Relaxed structures from a DFT study of an O vacancy near the interface of amorphous Al2O3 on amorphous In3GaZn2O8

They can include metastable forms and reference structures, such as a clean host or a free molecule. Learned potentials proposed many of the starting structures, and made any amorphous part.

A reaction's end (Al52Ga10H2In30O157Zn20), relaxed in r2SCAN:
271
Lattice="11 0 0 0 11 0 0 0 26.1985" pbc="T T T"
O 0.357 9.997 0.191
O 7.539 9.405 0.261
In 8.249 3.477 0.439
O 5.553 7.083 0.65
In 2.589 3.717 0.651
Zn 6.946 0.178 0.799
Zn 3.628 0.298 0.785
O 9.236 5.137 1.062
Ga 5.752 5.207 1.103
In 3.476 7.365 1.138
In 9.4 9.033 1.095
O 6.01 3.138 1.175
O 1.327 7.665 1.177
In 0.115 5.967 1.45
O 3.893 5.118 1.543
Zn 0.047 2.465 1.597
O 3.308 9.593 1.689
O 9.194 2.23 1.78
O 3.336 2.009 1.911
Zn 1.373 9.655 1.938
O 1.06 4.01 2.252
O 5.85 0.075 2.425
O 0.83 0.768 2.406
O 9.502 7.435 2.45
O 8.845 10.459 2.565
In 5.41 2.069 2.826
O 6.553 5.53 2.813
Zn 8.49 5.697 2.775
O 3.993 7.202 3.202
Ga 10.349 0.096 3.392
Ga 2.273 1.498 3.379
In 4.314 9.379 3.53
Zn 8.932 2.723 3.618
Zn 4.172 4.985 3.567
O 0.267 9.44 3.614
O 0.635 6.503 3.72
O 7.245 1.927 4.017
O 9.546 4.496 4.101
O 6.199 8.872 4.144
In 7.243 10.691 4.146
O 3.288 0.178 4.187
Ga 10.239 7.728 4.161
In 0.755 4.415 4.342
O 4.773 3.29 4.353
Zn 2.411 7.066 4.356
O 10.08 1.402 4.606
In 6.393 6.853 4.593
O 1.638 2.519 4.738
O 2.775 5.228 4.947
O 8.549 7.107 5.042
O 3.045 8.664 5.296
Zn 1.28 9.497 5.308
H 3.884 2.423 5.55
O 6.798 4.948 5.733
O 8.598 10.232 5.744
O 5.944 0.48 5.791
In 6.36 2.78 5.758
O 10.804 8.237 5.937
Zn 3.976 0.187 5.954
In 8.938 5.049 6.065
H 3.705 2.075 6.23
Zn 1.257 1.646 6.414
O 0.334 4.946 6.446
O 5.309 7.043 6.419
In 9.269 1.075 6.499
O 8.338 3.023 6.707
O 1.442 10.687 6.785
In 8.777 8.461 6.895
In 2.471 4.877 6.966
Zn 0.277 6.769 7.164
In 3.939 8.271 7.265
Zn 5.895 5.506 7.386
O 9.331 6.472 7.65
O 10.809 1.691 7.657
O 2.167 2.933 7.658
O 4.218 10.355 7.668
In 6.335 10.883 7.83
O 5.818 2.227 7.875
O 1.833 7.825 7.929
O 4.161 4.861 8.237
O 7.183 8.941 8.197
Ga 0.973 9.591 8.172
O 8.205 0.742 8.323
In 3.945 2.666 8.697
In 7.721 2.879 8.797
O 10.2 9.26 8.761
O 6.849 4.883 8.996
In 0.373 3.01 9.123
Zn 8.669 5.672 9.305
O 4.442 8.231 9.456
O 9.475 3.901 9.634
Zn 2.309 7.579 9.878
O 1.762 9.753 9.855
In 3.874 10.269 9.914
O 3.111 1.228 9.983
In 9.187 0.093 10.051
O 5.935 10.761 10.069
In 4.979 5.183 10.235
In 6.613 8.463 10.174
O 1.919 3.737 10.323
Ga 10.213 8.135 10.335
O 8.553 7.284 10.424
O 10.702 1.439 10.481
O 4.775 3.135 10.65
O 0.569 6.954 10.624
Zn 1.328 0.458 10.712
O 7.874 1.786 10.761
Zn 5.99 1.551 11.057
O 3.26 6.324 11.055
O 6.084 6.548 11.303
Ga 3.043 2.662 11.526
O 9.902 9.597 11.507
In 9.293 2.931 11.771
In 1.495 5.297 11.798
O 3.679 9.644 12.05
Zn 7.952 6.346 12.11
In 4.494 7.601 12.241
O 2.044 1.272 12.323
O 10.895 4.019 12.364
O 6.291 8.852 12.421
O 7.995 4.492 12.549
O 5.153 1.351 12.794
O 2.991 4.048 12.758
Zn 5.356 10.471 12.919
O 9.978 1.455 13.317
Ga 9.904 9.002 13.268
O 8.654 7.612 13.45
Ga 0.799 1.442 13.62
O 0.593 8.374 13.722
In 2.396 9.485 13.664
O 0.966 5.654 13.997
O 3.45 7.581 13.979
Al 10.973 4.232 14.095
O 5.69 3.997 14.232
Al 7.564 4.234 14.243
Ga 5.834 2.16 14.268
Zn 3.835 4.553 14.313
O 7.656 2.435 14.499
In 7.107 8.538 14.507
O 1.254 10.961 14.611
O 0.943 2.904 14.718
O 6.256 10.425 14.69
O 9.378 9.939 14.798
Al 0.734 7.078 14.925
O 9.453 4.527 14.95
In 9.108 1.095 15.214
O 7.295 5.717 15.325
O 3.031 9.397 15.723
O 10.191 7.254 15.829
Al 3.632 7.65 15.835
O 4.034 5.777 15.878
Al 8.974 5.958 15.932
O 5.616 7.689 15.892
O 5.214 1.59 15.96
O 1.909 6.895 16.197
Al 6.104 0.07 16.305
O 2.987 3.534 16.29
Al 5.769 5.848 16.34
Al 9.743 8.964 16.281
Al 1.791 10.533 16.294
Al 1.219 2.652 16.477
O 8.059 8.485 16.591
O 10.378 2.066 16.667
Al 2.36 5.203 16.681
O 7.794 0.396 16.782
O 2.042 1.155 16.896
O 0.253 9.722 16.949
Al 4.505 2.887 16.984
O 0.629 4.309 17.052
O 5.722 4.186 17.2
Al 9.771 3.562 17.416
O 5.466 9.842 17.394
O 8.879 5.14 17.5
Al 6.527 8.278 17.462
O 8.024 2.873 17.83
O 3.839 7.751 17.85
O 6.608 6.415 17.931
Al 7.25 4.452 18.093
O 2.566 10.261 18.225
Al 7.894 1.218 18.348
O 2.533 5.308 18.438
Al 4.063 9.402 18.352
O 4.185 2.054 18.483
Al 2.523 1.143 18.731
Al 0.805 9.618 18.687
O 1.408 2.574 18.845
Al 2.695 6.965 18.944
Al 1.095 4.373 19.082
O 6.444 0.605 19.165
O 10.17 3.485 19.2
O 1.307 7.997 19.159
O 6.8 8.553 19.229
O 10.131 9.092 19.297
O 9.306 0.882 19.372
O 0.015 5.75 19.449
O 0.76 0.202 19.586
Al 10.866 1.851 19.57
Al 7.183 6.819 19.671
O 7.473 4.751 19.85
Al 10.639 7.436 19.913
Al 5.06 1.559 19.985
Al 9.407 5.039 19.962
O 8.895 6.811 20.027
O 4.503 9.367 20.143
Al 6.355 10 20.287
Al 9.46 10.357 20.282
O 3.327 0.892 20.417
O 3.404 6.788 20.547
O 1.821 4.312 20.901
O 5.906 6.4 20.859
O 5.909 2.838 20.98
O 7.945 10.213 21.075
O 0.414 1.896 21.307
Al 6.118 4.645 21.317
Al 4.799 7.773 21.298
O 5.544 0.373 21.39
Al 0.93 0.179 21.495
Al 3.771 10.493 21.489
O 9.807 4.632 21.635
Al 2.922 5.499 21.642
O 0.125 7.421 21.628
O 2.06 9.812 21.558
O 10.383 10.398 21.767
O 6.139 8.787 21.968
Al 1.365 3.092 22.093
O 4.342 4.575 22.202
Al 6.494 1.67 22.321
Al 1.677 8.141 22.398
Al 0.085 5.745 22.527
O 3.602 8.24 22.602
O 8.159 2.269 22.705
Al 7.529 9.562 22.661
O 7.158 4.84 22.832
O 1.861 6.29 22.808
O 2.752 2.409 23.021
Al 8.798 4.082 22.986
O 0.614 4.036 23.329
O 3.96 10.894 23.306
O 1.01 0.395 23.453
Al 4.133 3.403 23.523
O 8.941 8.871 23.489
Al 10.419 9.965 23.459
O 6.991 0.054 23.573
O 5.576 2.387 23.696
O 9.786 5.86 23.774
Al 2.64 0.853 23.9
O 0.717 8.77 23.871
O 4.963 6.372 24.116
Al 4.098 7.841 24.229
Al 8.556 1.502 24.281
Al 6.516 5.708 24.259
Al 9.202 7.345 24.432
Al 5.386 10.743 24.36
O 9.818 0.291 24.59
O 9.323 3.337 24.614
O 5.337 9.039 24.841
O 7.512 7.064 24.862
Al 0.061 3.823 24.963
O 4.007 3.376 25.31
Al 0.527 0.563 25.387
O 2.777 7.951 25.367
O 2.346 0.606 25.579
Al 5.684 2.556 25.598
O 6.574 4.544 25.594
Al 0.992 8.341 25.632
O 7.463 1.744 25.672
O 5.185 0.727 25.829
O 10.23 7.712 25.812
Al 6.501 8.15 25.849
O 0.431 2.299 25.85
O 1.018 4.921 25.96

A reaction's end (Al52Ga10H2In30O157Zn20), relaxed in r2SCAN:
271
Lattice="11 0 0 0 11 0 0 0 26.1985" pbc="T T T"
O 7.543 9.466 0.247
O 0.326 10.059 0.201
In 8.237 3.482 0.435
In 2.572 3.807 0.63
O 5.561 7.169 0.61
Zn 6.904 0.209 0.82
Zn 3.571 0.359 0.764
O 9.195 5.164 1.032
Ga 5.755 5.287 1.022
In 3.486 7.494 1.105
O 1.324 7.726 1.144
In 9.391 9.091 1.105
O 5.989 3.188 1.159
O 3.886 5.247 1.418
In 0.079 6.03 1.427
Zn 0.092 2.485 1.579
O 9.241 2.211 1.719
O 3.281 9.703 1.74
O 3.32 2.072 1.889
Zn 1.347 9.683 1.946
O 1.059 4.042 2.244
O 9.487 7.458 2.417
O 5.849 0.093 2.466
O 0.874 0.823 2.487
O 8.844 10.487 2.622
In 5.345 2.099 2.795
O 6.49 5.634 2.779
Zn 8.449 5.715 2.752
O 3.99 7.343 3.155
Ga 10.361 0.131 3.425
Ga 2.33 1.562 3.412
Zn 4.289 5.269 3.398
Zn 9.022 2.738 3.551
O 0.648 6.564 3.64
O 0.253 9.469 3.619
In 4.306 9.517 3.59
O 7.265 1.984 3.843
O 9.52 4.535 4.019
Ga 10.242 7.755 4.136
O 4.792 3.498 4.247
In 7.276 10.772 4.221
O 3.499 0.414 4.285
In 0.76 4.508 4.325
Zn 2.402 7.153 4.323
O 6.145 9.008 4.365
O 10.117 1.454 4.634
In 6.49 6.968 4.633
O 1.833 2.665 4.8
O 2.801 5.308 4.782
O 8.592 7.229 5.026
O 2.982 8.764 5.26
Zn 1.214 9.505 5.365
In 6.592 2.954 5.531
O 6.999 5.087 5.67
O 8.618 10.28 5.839
O 6.096 0.744 5.936
O 10.866 8.146 5.922
In 3.508 3.844 5.993
Zn 4.121 0.546 6.132
In 9.085 5.04 6.079
O 0.224 4.91 6.314
O 5.127 6.864 6.269
Zn 1.393 1.591 6.416
In 9.479 1.055 6.606
O 8.354 2.989 6.759
H 5.333 3.395 6.767
O 0.889 10.714 6.802
In 8.898 8.435 6.931
O 3.187 2.071 7.085
Zn 0.458 6.623 7.089
In 3.931 8.23 7.178
Zn 5.831 5.408 7.284
O 10.972 2.184 7.488
O 4.31 10.272 7.612
H 5.52 2.301 7.731
O 9.404 6.446 7.68
In 6.475 10.764 7.828
O 1.833 7.818 7.887
O 4.027 4.734 8.143
O 7.169 8.794 8.137
Ga 0.903 9.499 8.189
O 8.358 0.698 8.386
O 5.802 1.846 8.551
In 7.735 2.813 8.832
O 10.174 9.115 8.787
O 6.792 4.831 8.885
In 3.455 2.861 9.022
In 0.066 3.12 9.249
Zn 8.545 5.718 9.244
O 4.333 8.1 9.377
O 9.26 3.945 9.798
Zn 2.397 7.37 9.778
O 1.748 9.851 9.778
In 3.857 10.175 9.817
O 1.807 3.815 9.982
In 5.012 5.165 10.128
O 5.941 10.56 10.134
In 9.102 0 10.24
O 3.22 1.181 10.232
In 6.662 8.428 10.18
Ga 10.278 8.03 10.357
O 10.644 1.403 10.454
O 8.591 7.235 10.473
O 0.666 6.87 10.609
Zn 1.323 0.513 10.706
Zn 5.896 1.483 10.839
O 7.806 1.71 10.843
O 4.761 3.176 10.759
O 3.31 6.158 11.082
O 6.094 6.55 11.222
O 10.001 9.499 11.547
In 1.541 5.122 11.736
In 9.158 2.896 11.888
Ga 3.431 2.261 11.964
O 3.659 9.566 12.007
Zn 7.931 6.332 12.129
In 4.481 7.532 12.235
O 10.877 3.933 12.329
O 2.022 1.072 12.44
O 6.266 8.777 12.499
O 7.91 4.48 12.572
O 4.987 1.346 12.758
O 2.903 3.812 12.806
Zn 5.307 10.416 12.847
O 9.916 1.392 13.325
Ga 9.899 8.92 13.295
O 8.629 7.554 13.499
In 2.356 9.467 13.628
Ga 0.729 1.354 13.664
O 0.588 8.303 13.723
O 0.999 5.566 13.995
O 3.416 7.547 13.963
Al 10.96 4.178 14.071
O 5.61 3.925 14.217
Al 7.473 4.197 14.249
Ga 5.789 2.091 14.265
Zn 3.755 4.51 14.315
O 7.606 2.387 14.453
In 7.087 8.572 14.511
O 6.222 10.5 14.64
O 1.145 10.865 14.648
O 0.881 2.834 14.731
O 9.335 9.888 14.802
O 9.426 4.49 14.91
Al 0.726 7.006 14.905
In 9.062 1.05 15.23
O 7.241 5.655 15.332
O 3.018 9.381 15.698
O 10.176 7.2 15.813
Al 3.603 7.632 15.81
O 4.001 5.753 15.858
Al 8.94 5.92 15.887
O 5.592 7.676 15.884
O 5.156 1.576 15.96
O 1.884 6.876 16.195
Al 6.053 0.062 16.293
O 2.94 3.514 16.282
Al 5.727 5.838 16.345
Al 9.731 8.907 16.277
Al 1.758 10.483 16.298
Al 1.174 2.621 16.495
O 8.037 8.46 16.59
O 10.328 2.039 16.686
Al 2.319 5.184 16.674
O 7.739 0.383 16.778
O 2.001 1.118 16.887
Al 4.459 2.88 16.986
O 0.586 4.293 17.042
O 0.222 9.672 16.962
O 5.675 4.175 17.208
Al 9.732 3.551 17.41
O 5.437 9.824 17.373
O 8.841 5.125 17.47
Al 6.501 8.262 17.453
O 7.98 2.862 17.82
O 3.815 7.731 17.84
O 6.575 6.402 17.929
Al 7.217 4.447 18.082
O 2.535 10.23 18.217
Al 7.851 1.209 18.342
Al 4.037 9.381 18.338
O 2.501 5.293 18.429
O 4.138 2.037 18.478
Al 2.478 1.116 18.723
Al 0.777 9.598 18.693
O 1.37 2.566 18.812
Al 2.669 6.95 18.935
Al 1.061 4.366 19.073
O 6.4 0.596 19.157
O 10.129 3.479 19.195
O 1.281 7.977 19.163
O 6.775 8.548 19.218
O 10.107 9.082 19.31
O 9.271 0.872 19.356
O 10.982 5.739 19.445
Al 10.828 1.845 19.545
O 0.737 0.203 19.56
Al 7.158 6.815 19.661
O 7.447 4.741 19.841
Al 10.611 7.425 19.914
Al 5.013 1.546 19.98
Al 9.376 5.031 19.963
O 8.867 6.803 20.021
O 4.478 9.36 20.129
Al 6.323 9.994 20.28
Al 9.424 10.353 20.274
O 3.285 0.873 20.415
O 3.385 6.782 20.537
O 5.881 6.397 20.846
O 1.797 4.314 20.889
O 5.868 2.835 20.966
O 7.91 10.224 21.067
O 0.386 1.906 21.28
Al 6.088 4.643 21.301
Al 4.778 7.769 21.284
O 5.509 0.367 21.386
Al 0.903 0.191 21.47
O 2.014 9.812 21.539
Al 3.736 10.467 21.49
O 9.778 4.64 21.64
Al 2.897 5.5 21.635
O 0.093 7.421 21.628
O 10.352 10.42 21.749
O 6.121 8.785 21.953
Al 1.331 3.098 22.08
O 4.319 4.581 22.197
Al 6.462 1.671 22.301
Al 1.645 8.152 22.388
Al 0.064 5.754 22.529
O 3.581 8.285 22.571
O 8.123 2.28 22.684
Al 7.5 9.574 22.656
O 7.132 4.851 22.812
O 1.847 6.309 22.799
O 2.723 2.417 22.999
Al 8.757 4.069 22.968
O 0.6 4.053 23.319
O 3.927 10.908 23.302
O 0.974 0.412 23.428
Al 10.396 9.998 23.442
Al 4.105 3.402 23.507
O 8.923 8.898 23.477
O 6.977 0.084 23.56
O 5.543 2.378 23.686
O 9.793 5.882 23.792
Al 2.602 0.866 23.878
O 0.688 8.796 23.859
O 4.954 6.434 24.071
Al 6.5 5.753 24.223
Al 4.098 7.909 24.201
Al 8.507 1.506 24.265
Al 9.205 7.375 24.425
Al 5.363 10.804 24.351
O 9.789 0.319 24.574
O 9.29 3.352 24.593
O 7.506 7.101 24.831
O 5.349 9.095 24.804
Al 0.019 3.869 24.949
O 3.981 3.401 25.291
O 2.779 8.059 25.34
Al 0.486 0.608 25.368
O 2.305 0.631 25.555
Al 5.658 2.592 25.593
O 6.551 4.585 25.558
Al 0.976 8.401 25.622
O 7.427 1.772 25.663
O 5.155 0.762 25.838
O 0.414 2.342 25.823
O 10.216 7.763 25.812
Al 6.518 8.213 25.81
O 0.975 4.971 25.947

A reaction's end (Al52Ga10H2In30O157Zn20), relaxed in r2SCAN:
271
Lattice="11 0 0 0 11 0 0 0 26.1985" pbc="T T T"
O 7.541 9.444 0.244
O 0.332 10.036 0.201
In 8.245 3.491 0.396
In 2.551 3.728 0.64
O 5.553 7.134 0.63
Zn 6.946 0.21 0.803
Zn 3.593 0.302 0.759
Ga 5.736 5.247 1.04
O 9.19 5.172 1.022
In 3.461 7.42 1.088
In 9.387 9.064 1.1
O 5.974 3.168 1.159
O 1.304 7.692 1.153
O 3.862 5.187 1.416
In 0.077 5.99 1.445
Zn 0.049 2.42 1.603
O 9.186 2.208 1.707
O 3.282 9.628 1.704
O 3.297 2.011 1.893
Zn 1.346 9.665 1.946
O 1.024 3.98 2.262
O 5.876 0.069 2.429
O 9.452 7.452 2.439
O 0.853 0.767 2.498
O 8.847 10.472 2.596
Zn 8.427 5.703 2.735
In 5.337 2.058 2.784
O 6.474 5.593 2.8
O 3.948 7.248 3.146
Ga 2.324 1.478 3.428
Zn 4.213 5.171 3.403
Ga 10.343 0.085 3.459
Zn 8.907 2.725 3.534
In 4.301 9.395 3.545
O 0.595 6.503 3.65
O 0.256 9.43 3.634
O 7.191 1.958 3.917
O 9.451 4.508 4.009
O 3.511 0.275 4.191
O 4.707 3.413 4.24
Ga 10.214 7.719 4.152
In 7.255 10.722 4.187
In 0.675 4.419 4.332
Zn 2.356 7.078 4.316
O 6.163 8.929 4.27
O 10.059 1.469 4.582
In 6.456 6.893 4.641
O 1.777 2.543 4.83
O 2.724 5.236 4.774
O 8.562 7.159 5.056
O 3.006 8.652 5.263
Zn 1.244 9.442 5.354
In 6.427 2.852 5.642
O 6.902 4.995 5.71
O 8.715 10.217 5.702
O 10.857 8.12 5.93
O 6.113 0.634 5.951
In 3.312 3.7 5.962
Zn 4.141 0.338 6.051
In 8.99 5.03 6.071
O 0.102 4.857 6.301
O 5.207 6.885 6.33
In 9.351 1.061 6.516
Zn 1.481 1.534 6.639
H 3.367 1.558 6.687
O 8.276 2.947 6.736
H 5.016 3.327 6.766
O 1.244 10.589 6.847
In 8.886 8.438 6.923
Zn 0.419 6.567 7.082
In 3.918 8.151 7.213
Zn 5.86 5.4 7.38
O 10.864 1.813 7.609
O 4.343 10.166 7.623
O 2.176 3.151 7.662
O 9.406 6.464 7.683
O 1.828 7.723 7.919
In 6.409 10.819 7.953
O 7.212 8.827 8.137
Ga 0.976 9.443 8.22
O 8.344 0.623 8.349
O 4.224 4.877 8.348
O 5.848 1.83 8.722
In 3.905 2.761 8.799
In 7.768 2.8 8.835
O 10.205 9.187 8.801
O 6.92 4.81 8.969
In 0.425 3.097 9.089
Zn 8.688 5.631 9.276
O 4.401 8.079 9.402
O 9.504 3.865 9.66
Zn 2.369 7.45 9.856
O 1.799 9.693 9.855
In 3.919 10.164 9.851
O 3.203 1.14 9.955
In 9.293 0.086 10.109
In 6.61 8.322 10.105
In 4.99 5.186 10.237
O 6.029 10.421 10.181
O 10.807 1.43 10.445
O 1.934 3.676 10.397
O 8.56 7.232 10.438
Ga 10.221 8.066 10.352
Zn 1.445 0.481 10.646
O 0.59 6.905 10.623
Zn 5.958 1.534 10.838
O 7.939 1.683 10.81
O 4.709 3.201 10.804
O 3.266 6.283 11.153
O 6.107 6.535 11.28
O 9.884 9.548 11.505
Ga 3.074 2.67 11.631
In 9.298 2.911 11.786
In 1.497 5.272 11.848
O 3.717 9.592 12.02
Zn 7.974 6.339 12.141
O 2.101 1.232 12.337
In 4.51 7.561 12.291
O 10.876 4.014 12.394
O 6.299 8.725 12.534
O 8.005 4.485 12.563
O 5.251 1.299 12.678
Zn 5.459 10.43 12.809
O 2.9 4.006 12.891
O 10.001 1.409 13.292
Ga 9.924 8.991 13.281
O 8.697 7.59 13.478
Ga 0.82 1.434 13.601
In 2.438 9.501 13.645
O 0.618 8.385 13.715
O 0.933 5.66 14.018
O 3.429 7.575 14.001
Al 10.962 4.227 14.124
Ga 5.866 2.106 14.182
O 5.696 3.952 14.209
Al 7.555 4.217 14.252
Zn 3.858 4.526 14.36
O 7.678 2.418 14.476
In 7.125 8.537 14.524
O 1.269 10.952 14.595
O 0.914 2.88 14.728
O 6.299 10.448 14.66
O 9.389 9.933 14.803
Al 0.745 7.096 14.93
O 9.444 4.509 14.992
In 9.127 1.088 15.204
O 7.286 5.716 15.321
O 3.048 9.409 15.722
O 10.201 7.26 15.84
Al 3.634 7.66 15.842
O 5.221 1.594 15.904
O 4.041 5.786 15.89
Al 8.968 5.973 15.932
O 5.619 7.699 15.901
O 1.914 6.906 16.208
Al 6.114 0.081 16.271
O 2.989 3.541 16.282
Al 9.751 8.965 16.29
Al 1.798 10.536 16.278
Al 5.771 5.864 16.353
Al 1.214 2.653 16.484
O 8.067 8.479 16.598
O 10.374 2.064 16.684
Al 2.361 5.209 16.679
O 7.8 0.403 16.774
O 2.045 1.157 16.882
Al 4.52 2.884 16.945
O 0.261 9.73 16.941
O 0.627 4.321 17.037
O 5.724 4.193 17.192
Al 9.763 3.581 17.392
O 5.474 9.863 17.38
O 8.873 5.163 17.508
Al 6.525 8.294 17.461
O 8.021 2.889 17.819
O 6.604 6.426 17.937
O 3.843 7.767 17.851
Al 7.247 4.464 18.092
O 2.567 10.273 18.221
Al 7.894 1.232 18.331
Al 4.067 9.422 18.334
O 4.193 2.052 18.447
O 2.528 5.32 18.436
Al 2.527 1.155 18.709
Al 0.808 9.633 18.678
O 1.41 2.587 18.821
Al 2.69 6.98 18.935
Al 1.086 4.388 19.07
O 6.447 0.623 19.16
O 10.171 3.504 19.183
O 1.305 8.013 19.157
O 6.796 8.57 19.226
O 10.126 9.107 19.279
O 9.301 0.897 19.36
O 0.011 5.768 19.441
Al 10.862 1.866 19.541
O 0.755 0.218 19.57
Al 7.181 6.836 19.668
O 7.468 4.765 19.85
Al 9.404 5.054 19.949
Al 10.635 7.453 19.904
Al 5.056 1.575 19.96
O 8.891 6.827 20.026
O 4.502 9.39 20.132
Al 6.351 10.022 20.275
Al 9.451 10.371 20.263
O 3.329 0.914 20.396
O 3.399 6.804 20.539
O 1.809 4.331 20.894
O 5.901 6.422 20.854
O 5.888 2.864 20.959
O 7.939 10.229 21.065
O 0.403 1.916 21.284
Al 6.108 4.668 21.303
Al 4.791 7.795 21.284
O 5.541 0.396 21.382
Al 0.916 0.202 21.473
O 2.052 9.841 21.549
Al 3.765 10.516 21.474
O 9.802 4.647 21.628
Al 2.912 5.518 21.634
O 0.117 7.443 21.62
O 10.374 10.413 21.747
O 6.127 8.81 21.965
Al 1.347 3.111 22.081
O 4.331 4.594 22.2
Al 6.473 1.707 22.293
Al 1.667 8.164 22.387
Al 0.077 5.765 22.52
O 3.59 8.268 22.584
Al 7.521 9.58 22.649
O 8.138 2.287 22.686
O 7.148 4.857 22.819
O 1.853 6.313 22.801
O 2.735 2.418 22.999
Al 8.786 4.089 22.971
O 0.61 4.055 23.327
O 3.953 10.917 23.292
O 0.986 0.418 23.436
Al 10.406 9.986 23.438
Al 4.112 3.412 23.508
O 8.933 8.889 23.471
O 7.002 0.079 23.574
O 5.557 2.396 23.683
O 9.784 5.884 23.768
Al 2.621 0.863 23.878
O 0.702 8.797 23.861
O 4.951 6.408 24.106
Al 6.504 5.74 24.234
Al 4.093 7.882 24.21
Al 8.497 1.472 24.251
Al 5.379 10.78 24.348
Al 9.195 7.368 24.421
O 9.797 0.305 24.573
O 9.309 3.351 24.597
O 7.502 7.092 24.84
O 5.335 9.076 24.822
Al 0.04 3.837 24.956
O 3.975 3.377 25.294
O 2.764 8.011 25.342
Al 0.503 0.583 25.363
O 2.322 0.605 25.555
Al 5.654 2.572 25.591
O 6.556 4.573 25.57
Al 0.97 8.377 25.623
O 7.431 1.764 25.655
O 5.162 0.746 25.828
O 0.431 2.315 25.846
O 10.21 7.748 25.805
Al 6.504 8.19 25.827
O 0.981 4.938 25.969
